Relaxed structures from a DFT study of Mo(CO) adsorbed on Mo/N-terminated β-Mo2N(001)

They can include metastable forms and reference structures, such as a clean host or a free molecule. Learned potentials proposed many of the starting structures, and made any amorphous part.

A slab (CMo73N36O), relaxed in rev-vdW-DF2 with the first 72 atoms held:
111
Lattice="12.0037 0 0 -3.0009 9.0027 0 0 0 27.5" pbc="T T F"
Mo 1.511 1.5 6
Mo 7.512 1.5 6
Mo -1.49 4.501 6
Mo 4.511 4.501 6
Mo 1.51 7.502 6
Mo 7.512 7.502 6
N 0.01 0 6.094
N 6.012 0 6.094
N 3.011 3.001 6.094
N 9.013 3.001 6.094
N 0.01 6.002 6.094
N 6.012 6.002 6.094
Mo 4.511 1.5 6.189
Mo 10.513 1.5 6.189
Mo 1.511 4.501 6.189
Mo 7.512 4.501 6.189
Mo -1.49 7.502 6.189
Mo 4.511 7.502 6.189
Mo 3.011 0 7.997
Mo 9.013 0 7.997
Mo 0.01 3.001 7.997
Mo 6.012 3.001 7.997
Mo 3.011 6.002 7.997
Mo 9.013 6.002 7.997
N 1.511 1.5 8.091
N 7.512 1.5 8.091
N -1.49 4.501 8.091
N 4.511 4.501 8.091
N 1.51 7.502 8.091
N 7.512 7.502 8.091
Mo 0.01 0 8.185
Mo 6.012 0 8.185
Mo 3.011 3.001 8.185
Mo 9.013 3.001 8.185
Mo 0.01 6.002 8.185
Mo 6.012 6.002 8.185
Mo 4.511 1.5 9.993
Mo 10.513 1.5 9.993
Mo 1.511 4.501 9.993
Mo 7.512 4.501 9.993
Mo -1.49 7.502 9.993
Mo 4.511 7.502 9.993
N 3.011 0 10.088
N 9.013 0 10.088
N 0.01 3.001 10.088
N 6.012 3.001 10.088
N 3.011 6.002 10.088
N 9.013 6.002 10.088
Mo 1.511 1.5 10.182
Mo 7.512 1.5 10.182
Mo -1.49 4.501 10.182
Mo 4.511 4.501 10.182
Mo 1.51 7.502 10.182
Mo 7.512 7.502 10.182
Mo 0.01 0 11.99
Mo 6.012 0 11.99
Mo 3.011 3.001 11.99
Mo 9.013 3.001 11.99
Mo 0.01 6.002 11.99
Mo 6.012 6.002 11.99
N 4.511 1.5 12.084
N 10.513 1.5 12.084
N 1.511 4.501 12.084
N 7.512 4.501 12.084
N -1.49 7.502 12.084
N 4.511 7.502 12.084
Mo 3.011 0 12.178
Mo 9.013 0 12.178
Mo 0.01 3.001 12.178
Mo 6.012 3.001 12.178
Mo 3.011 6.002 12.178
Mo 9.013 6.002 12.178
N 3.033 2.992 14.046
N 9.002 3.016 14.049
N 6.014 6.004 14.046
Mo 7.49 7.541 14.017
N 0.01 0.002 14.058
Mo 1.522 1.475 14.114
Mo -1.442 4.467 14.113
N 0.016 5.989 14.056
N 3.011 9.001 14.063
Mo 7.5 1.511 14.17
Mo 7.441 4.438 14.233
Mo 1.502 4.473 14.246
Mo 4.537 4.487 14.166
Mo -1.451 7.546 14.219
Mo 1.494 7.497 14.163
Mo 4.544 1.522 14.254
Mo 10.514 1.516 14.253
Mo 4.527 7.521 14.261
Mo 9.016 0.004 15.963
Mo 0.013 3.005 15.982
Mo 3.003 3.046 16.038
Mo 6.019 3.004 15.992
Mo 8.992 2.98 16.041
Mo 3.018 5.998 15.973
Mo 5.955 5.976 16.047
Mo -0.005 6.084 16.093
N 7.438 7.485 16.119
Mo -0.072 8.903 16.066
Mo 3.023 8.991 16.055
Mo 0.057 0.018 16.221
N 1.565 1.553 16.236
Mo 9.095 6.085 16.187
N 10.527 4.426 16.256
N 1.562 7.492 16.318
N 7.491 1.503 16.351
N 4.506 4.484 16.357
Mo -1.766 7.199 17.842
C -2.964 8.966 18.22
O -2.918 8.775 19.411

A slab (CMo73N36O), relaxed in rev-vdW-DF2 with the first 72 atoms held:
111
Lattice="12.0037 0 0 -3.0009 9.0027 0 0 0 27.5" pbc="T T F"
Mo 1.511 1.5 6
Mo 7.512 1.5 6
Mo -1.49 4.501 6
Mo 4.511 4.501 6
Mo 1.51 7.502 6
Mo 7.512 7.502 6
N 0.01 0 6.094
N 6.012 0 6.094
N 3.011 3.001 6.094
N 9.013 3.001 6.094
N 0.01 6.002 6.094
N 6.012 6.002 6.094
Mo 4.511 1.5 6.189
Mo 10.513 1.5 6.189
Mo 1.511 4.501 6.189
Mo 7.512 4.501 6.189
Mo -1.49 7.502 6.189
Mo 4.511 7.502 6.189
Mo 3.011 0 7.997
Mo 9.013 0 7.997
Mo 0.01 3.001 7.997
Mo 6.012 3.001 7.997
Mo 3.011 6.002 7.997
Mo 9.013 6.002 7.997
N 1.511 1.5 8.091
N 7.512 1.5 8.091
N -1.49 4.501 8.091
N 4.511 4.501 8.091
N 1.51 7.502 8.091
N 7.512 7.502 8.091
Mo 0.01 0 8.185
Mo 6.012 0 8.185
Mo 3.011 3.001 8.185
Mo 9.013 3.001 8.185
Mo 0.01 6.002 8.185
Mo 6.012 6.002 8.185
Mo 4.511 1.5 9.993
Mo 10.513 1.5 9.993
Mo 1.511 4.501 9.993
Mo 7.512 4.501 9.993
Mo -1.49 7.502 9.993
Mo 4.511 7.502 9.993
N 3.011 0 10.088
N 9.013 0 10.088
N 0.01 3.001 10.088
N 6.012 3.001 10.088
N 3.011 6.002 10.088
N 9.013 6.002 10.088
Mo 1.511 1.5 10.182
Mo 7.512 1.5 10.182
Mo -1.49 4.501 10.182
Mo 4.511 4.501 10.182
Mo 1.51 7.502 10.182
Mo 7.512 7.502 10.182
Mo 0.01 0 11.99
Mo 6.012 0 11.99
Mo 3.011 3.001 11.99
Mo 9.013 3.001 11.99
Mo 0.01 6.002 11.99
Mo 6.012 6.002 11.99
N 4.511 1.5 12.084
N 10.513 1.5 12.084
N 1.511 4.501 12.084
N 7.512 4.501 12.084
N -1.49 7.502 12.084
N 4.511 7.502 12.084
Mo 3.011 0 12.178
Mo 9.013 0 12.178
Mo 0.01 3.001 12.178
Mo 6.012 3.001 12.178
Mo 3.011 6.002 12.178
Mo 9.013 6.002 12.178
N 3.016 3.017 14.049
N 0 6.009 14.039
N 3.025 9 14.042
N 0.001 0.007 14.059
Mo 1.508 1.525 14.134
N 9.023 2.996 14.065
N 6.004 5.992 14.075
Mo 1.463 7.555 14.063
Mo 4.505 1.486 14.245
Mo 7.552 1.463 14.152
Mo -1.473 4.477 14.17
Mo 1.477 4.479 14.238
Mo 4.482 4.52 14.168
Mo 4.561 7.534 14.248
Mo 7.502 7.494 14.166
Mo 10.511 1.496 14.274
Mo 7.519 4.503 14.263
Mo -1.485 7.528 14.259
Mo 3.036 0.023 15.979
Mo 6.002 0.013 16.032
Mo 6.093 2.944 15.983
Mo -0.03 6.045 16.027
Mo 9.005 5.995 15.982
Mo 6.037 8.982 15.999
Mo 2.936 2.997 16.119
Mo 8.983 3.019 16.058
Mo 0.08 3.06 16.075
Mo 2.931 6.035 16.084
Mo 6.04 6.025 16.086
Mo 8.994 8.958 16.053
N 1.491 1.408 16.271
N 7.573 1.435 16.347
N -1.503 4.516 16.318
N 1.485 7.541 16.267
N 4.679 4.338 16.351
N 7.526 7.487 16.382
C 1.771 3.784 17.855
Mo 3.512 4.796 17.942
O 0.598 3.46 18.158

A slab (CMo73N36O), relaxed in rev-vdW-DF2 with the first 72 atoms held:
111
Lattice="12.0037 0 0 -3.0009 9.0027 0 0 0 27.5" pbc="T T F"
Mo 1.511 1.5 6
Mo 7.512 1.5 6
Mo -1.49 4.501 6
Mo 4.511 4.501 6
Mo 1.51 7.502 6
Mo 7.512 7.502 6
N 0.01 0 6.094
N 6.012 0 6.094
N 3.011 3.001 6.094
N 9.013 3.001 6.094
N 0.01 6.002 6.094
N 6.012 6.002 6.094
Mo 4.511 1.5 6.189
Mo 10.513 1.5 6.189
Mo 1.511 4.501 6.189
Mo 7.512 4.501 6.189
Mo -1.49 7.502 6.189
Mo 4.511 7.502 6.189
Mo 3.011 0 7.997
Mo 9.013 0 7.997
Mo 0.01 3.001 7.997
Mo 6.012 3.001 7.997
Mo 3.011 6.002 7.997
Mo 9.013 6.002 7.997
N 1.511 1.5 8.091
N 7.512 1.5 8.091
N -1.49 4.501 8.091
N 4.511 4.501 8.091
N 1.51 7.502 8.091
N 7.512 7.502 8.091
Mo 0.01 0 8.185
Mo 6.012 0 8.185
Mo 3.011 3.001 8.185
Mo 9.013 3.001 8.185
Mo 0.01 6.002 8.185
Mo 6.012 6.002 8.185
Mo 4.511 1.5 9.993
Mo 10.513 1.5 9.993
Mo 1.511 4.501 9.993
Mo 7.512 4.501 9.993
Mo -1.49 7.502 9.993
Mo 4.511 7.502 9.993
N 3.011 0 10.088
N 9.013 0 10.088
N 0.01 3.001 10.088
N 6.012 3.001 10.088
N 3.011 6.002 10.088
N 9.013 6.002 10.088
Mo 1.511 1.5 10.182
Mo 7.512 1.5 10.182
Mo -1.49 4.501 10.182
Mo 4.511 4.501 10.182
Mo 1.51 7.502 10.182
Mo 7.512 7.502 10.182
Mo 0.01 0 11.99
Mo 6.012 0 11.99
Mo 3.011 3.001 11.99
Mo 9.013 3.001 11.99
Mo 0.01 6.002 11.99
Mo 6.012 6.002 11.99
N 4.511 1.5 12.084
N 10.513 1.5 12.084
N 1.511 4.501 12.084
N 7.512 4.501 12.084
N -1.49 7.502 12.084
N 4.511 7.502 12.084
Mo 3.011 0 12.178
Mo 9.013 0 12.178
Mo 0.01 3.001 12.178
Mo 6.012 3.001 12.178
Mo 3.011 6.002 12.178
Mo 9.013 6.002 12.178
N 0.008 -0.001 14.05
N 3.029 2.984 14.049
Mo 1.495 1.488 14.117
N 9 3.015 14.052
N 0.013 5.999 14.058
N 6.012 6 14.053
Mo 1.505 7.497 14.143
Mo 7.513 7.527 14.118
N 3.014 8.996 14.056
Mo 4.552 1.526 14.246
Mo 7.492 1.516 14.162
Mo 10.497 1.512 14.243
Mo -1.494 4.521 14.151
Mo 1.527 4.472 14.242
Mo 4.521 4.497 14.168
Mo 7.48 4.47 14.248
Mo -1.489 7.5 14.27
Mo 4.527 7.507 14.259
Mo 8.985 0.007 15.979
Mo 0.009 3.017 15.976
Mo 3.031 3.027 16.045
Mo 6.007 2.999 15.993
Mo 9.037 2.977 16.043
Mo 3.014 5.999 15.979
Mo 6.005 5.978 16.049
Mo 0.075 5.924 16.069
Mo 9.036 6.031 16.077
Mo -0.008 8.968 16.083
Mo 3.036 8.988 16.052
N 1.505 1.589 16.237
N 7.424 7.531 16.238
Mo -2.913 8.928 16.163
N 7.497 1.522 16.338
N 4.52 4.501 16.35
N 10.499 4.468 16.311
N 1.561 7.491 16.291
Mo -1.583 7.618 17.655
C -2.634 8.698 18.989
O 11.751 0.345 19.738

A slab (CMo73N36O), relaxed in rev-vdW-DF2 with the first 72 atoms held:
111
Lattice="12.0037 0 0 -3.0009 9.0027 0 0 0 27.5" pbc="T T F"
Mo 1.511 1.5 6
Mo 7.512 1.5 6
Mo -1.49 4.501 6
Mo 4.511 4.501 6
Mo 1.51 7.502 6
Mo 7.512 7.502 6
N 0.01 0 6.094
N 6.012 0 6.094
N 3.011 3.001 6.094
N 9.013 3.001 6.094
N 0.01 6.002 6.094
N 6.012 6.002 6.094
Mo 4.511 1.5 6.189
Mo 10.513 1.5 6.189
Mo 1.511 4.501 6.189
Mo 7.512 4.501 6.189
Mo -1.49 7.502 6.189
Mo 4.511 7.502 6.189
Mo 3.011 0 7.997
Mo 9.013 0 7.997
Mo 0.01 3.001 7.997
Mo 6.012 3.001 7.997
Mo 3.011 6.002 7.997
Mo 9.013 6.002 7.997
N 1.511 1.5 8.091
N 7.512 1.5 8.091
N -1.49 4.501 8.091
N 4.511 4.501 8.091
N 1.51 7.502 8.091
N 7.512 7.502 8.091
Mo 0.01 0 8.185
Mo 6.012 0 8.185
Mo 3.011 3.001 8.185
Mo 9.013 3.001 8.185
Mo 0.01 6.002 8.185
Mo 6.012 6.002 8.185
Mo 4.511 1.5 9.993
Mo 10.513 1.5 9.993
Mo 1.511 4.501 9.993
Mo 7.512 4.501 9.993
Mo -1.49 7.502 9.993
Mo 4.511 7.502 9.993
N 3.011 0 10.088
N 9.013 0 10.088
N 0.01 3.001 10.088
N 6.012 3.001 10.088
N 3.011 6.002 10.088
N 9.013 6.002 10.088
Mo 1.511 1.5 10.182
Mo 7.512 1.5 10.182
Mo -1.49 4.501 10.182
Mo 4.511 4.501 10.182
Mo 1.51 7.502 10.182
Mo 7.512 7.502 10.182
Mo 0.01 0 11.99
Mo 6.012 0 11.99
Mo 3.011 3.001 11.99
Mo 9.013 3.001 11.99
Mo 0.01 6.002 11.99
Mo 6.012 6.002 11.99
N 4.511 1.5 12.084
N 10.513 1.5 12.084
N 1.511 4.501 12.084
N 7.512 4.501 12.084
N -1.49 7.502 12.084
N 4.511 7.502 12.084
Mo 3.011 0 12.178
Mo 9.013 0 12.178
Mo 0.01 3.001 12.178
Mo 6.012 3.001 12.178
Mo 3.011 6.002 12.178
Mo 9.013 6.002 12.178
N 0.005 6.002 14.043
Mo 1.569 7.449 14.041
N 3.015 8.998 14.022
N 0.013 0.005 14.067
Mo 1.539 1.468 14.104
N 3.011 3.001 14.07
N 9.004 3.008 14.065
N 6.018 6.011 14.069
Mo 7.496 1.488 14.163
Mo 4.515 4.48 14.168
Mo 10.481 4.537 14.16
Mo -1.548 7.465 14.238
Mo 7.529 7.512 14.182
Mo 4.553 1.543 14.252
Mo 10.496 1.502 14.256
Mo 1.537 4.521 14.269
Mo 7.505 4.511 14.27
Mo 4.492 7.508 14.276
Mo 9.034 0.024 15.981
Mo 6.027 3.027 15.974
Mo -0.05 3.059 15.954
Mo -0.036 5.988 16.036
Mo 2.994 5.978 15.979
Mo 8.979 6.033 15.992
Mo 0.062 8.97 16.035
Mo 5.981 0.061 16.092
Mo 3.06 3.015 16.13
Mo 9.038 3.003 16.057
Mo 5.97 6.023 16.057
Mo 8.957 8.981 16.084
N 1.323 1.614 16.187
N 1.526 7.45 16.192
N 7.526 1.516 16.307
N 4.524 4.5 16.374
N 10.443 4.566 16.35
N 7.458 7.491 16.382
Mo 2.405 1.128 17.951
O 5.445 0.412 18.186
C 4.239 0.656 18.261

A slab (CMo73N36O), relaxed in rev-vdW-DF2 with the first 72 atoms held:
111
Lattice="12.0037 0 0 -3.0009 9.0027 0 0 0 27.5" pbc="T T F"
Mo 1.511 1.5 6
Mo 7.512 1.5 6
Mo -1.49 4.501 6
Mo 4.511 4.501 6
Mo 1.51 7.502 6
Mo 7.512 7.502 6
N 0.01 0 6.094
N 6.012 0 6.094
N 3.011 3.001 6.094
N 9.013 3.001 6.094
N 0.01 6.002 6.094
N 6.012 6.002 6.094
Mo 4.511 1.5 6.189
Mo 10.513 1.5 6.189
Mo 1.511 4.501 6.189
Mo 7.512 4.501 6.189
Mo -1.49 7.502 6.189
Mo 4.511 7.502 6.189
Mo 3.011 0 7.997
Mo 9.013 0 7.997
Mo 0.01 3.001 7.997
Mo 6.012 3.001 7.997
Mo 3.011 6.002 7.997
Mo 9.013 6.002 7.997
N 1.511 1.5 8.091
N 7.512 1.5 8.091
N -1.49 4.501 8.091
N 4.511 4.501 8.091
N 1.51 7.502 8.091
N 7.512 7.502 8.091
Mo 0.01 0 8.185
Mo 6.012 0 8.185
Mo 3.011 3.001 8.185
Mo 9.013 3.001 8.185
Mo 0.01 6.002 8.185
Mo 6.012 6.002 8.185
Mo 4.511 1.5 9.993
Mo 10.513 1.5 9.993
Mo 1.511 4.501 9.993
Mo 7.512 4.501 9.993
Mo -1.49 7.502 9.993
Mo 4.511 7.502 9.993
N 3.011 0 10.088
N 9.013 0 10.088
N 0.01 3.001 10.088
N 6.012 3.001 10.088
N 3.011 6.002 10.088
N 9.013 6.002 10.088
Mo 1.511 1.5 10.182
Mo 7.512 1.5 10.182
Mo -1.49 4.501 10.182
Mo 4.511 4.501 10.182
Mo 1.51 7.502 10.182
Mo 7.512 7.502 10.182
Mo 0.01 0 11.99
Mo 6.012 0 11.99
Mo 3.011 3.001 11.99
Mo 9.013 3.001 11.99
Mo 0.01 6.002 11.99
Mo 6.012 6.002 11.99
N 4.511 1.5 12.084
N 10.513 1.5 12.084
N 1.511 4.501 12.084
N 7.512 4.501 12.084
N -1.49 7.502 12.084
N 4.511 7.502 12.084
Mo 3.011 0 12.178
Mo 9.013 0 12.178
Mo 0.01 3.001 12.178
Mo 6.012 3.001 12.178
Mo 3.011 6.002 12.178
Mo 9.013 6.002 12.178
N 2.996 3.011 14.041
N 6.019 5.99 14.045
N -0.004 0.013 14.054
Mo 1.463 1.545 14.146
Mo 7.518 1.474 14.145
N 9.02 3.006 14.059
Mo 4.589 4.443 14.09
N 0.015 6.026 14.072
Mo 7.497 7.511 14.136
N 2.999 9.001 14.067
Mo 4.525 1.538 14.25
Mo -1.48 4.508 14.164
Mo 1.455 4.482 14.239
Mo 1.531 7.494 14.162
Mo 4.538 7.543 14.225
Mo 10.517 1.515 14.264
Mo 7.498 4.486 14.268
Mo -1.511 7.496 14.252
Mo 0.053 0.008 16.045
Mo 2.902 0.098 15.974
Mo -0.013 3.036 15.991
Mo 3.004 2.994 16.027
Mo 5.995 2.951 15.996
Mo 9.042 6.007 15.973
Mo 5.963 8.916 16.032
Mo 9.007 3.014 16.051
Mo -0.062 5.935 16.087
Mo 3.097 5.916 16.06
Mo 5.977 6.093 16.075
Mo 3.088 8.962 16.145
N 7.593 7.501 16.248
N 7.536 1.535 16.312
N 4.567 4.433 16.28
N 1.25 7.689 16.301
N 1.439 1.599 16.36
N 10.467 4.474 16.393
C 4.091 7.665 17.562
O 5.386 7.547 17.742
Mo 2.229 7.031 17.887
